Computed properties of AgAlGeSe3S (P1)

AgAlGeSe3S was built from AgAlGeSe4 (I-4; itself a constructed crystal) by replacing 25% of the Se by S in an ordered pattern.

Structure relaxed by r2SCAN in our DFT code. Relaxed separately: the hybrid HSE06 (VASP) and PBEsol (our DFT code).

Computing times, on virtual CPUs of a shared AMD EPYC server
Method | k-points | One run
r2SCAN (our DFT code) | 6×6×6 | 3.7 min on 1 CPU
PBEsol (our DFT code) | 6×6×6 | 96 s on 1 CPU
r2SCAN+D3(BJ) (our DFT code) | 6×6×6 | 92 s on 1 CPU
HSE06 (VASP) | 3×3×3 | not given
One run is the wall time to compute the 7-atom cell from scratch, at fixed geometry with those k-points, plus any analysis of its bands, orbitals and charges, which differs between methods. Semilocal runs correct the energies, forces and stresses of HSE06 (VASP) for a coarse k-mesh, and a single run's time leaves them out.

The formation energy's elemental references include the S8 molecule. The HSE06 k-mesh is coarse, which can put its gap about 0.05 eV off.

data_AgAlGeSe3S
_symmetry_space_group_name_H-M 'P1'
_symmetry_Int_Tables_number 1
_cell_length_a 5.756
_cell_length_b 5.849
_cell_length_c 6.518
_cell_angle_alpha 116.38
_cell_angle_beta 115.17
_cell_angle_gamma 90.63
loop_
_atom_site_label
_atom_site_fract_x
_atom_site_fract_y
_atom_site_fract_z
Al1 0.2531 0.7424 0.4947
Ge1 0.4961 0.4968 0.0017
S1 0.3975 0.4143 0.2648
Se1 0.1253 0.5834 0.7234
Se2 0.8644 0.8685 0.2799
Se3 0.5997 0.1349 0.7259
Ag1 0.0139 0.0098 0.0095

Property | r2SCAN | HSE06 | PBEsol
Band gap (eV) | 1.91 | 2.56 | 1.49
Formation energy (eV/atom) | −0.596 | −0.597 | −0.475
Volume per atom (Å³) | 24.64 | 24.81 | 23.61
Mean static permittivity | 9.1 | n/a | 10.8
Bulk modulus (GPa) | n/a | n/a | 37
Harmonic-mean electron mass (m_e) | 0.241 | 0.235 | 0.189

In r2SCAN the valence edge is mainly Se p and Ag d. TM in the program VASP has no result, as its relaxation didn't settle in 14 steps.

At 0 K, r2SCAN finds no imaginary vibration at the zone centre.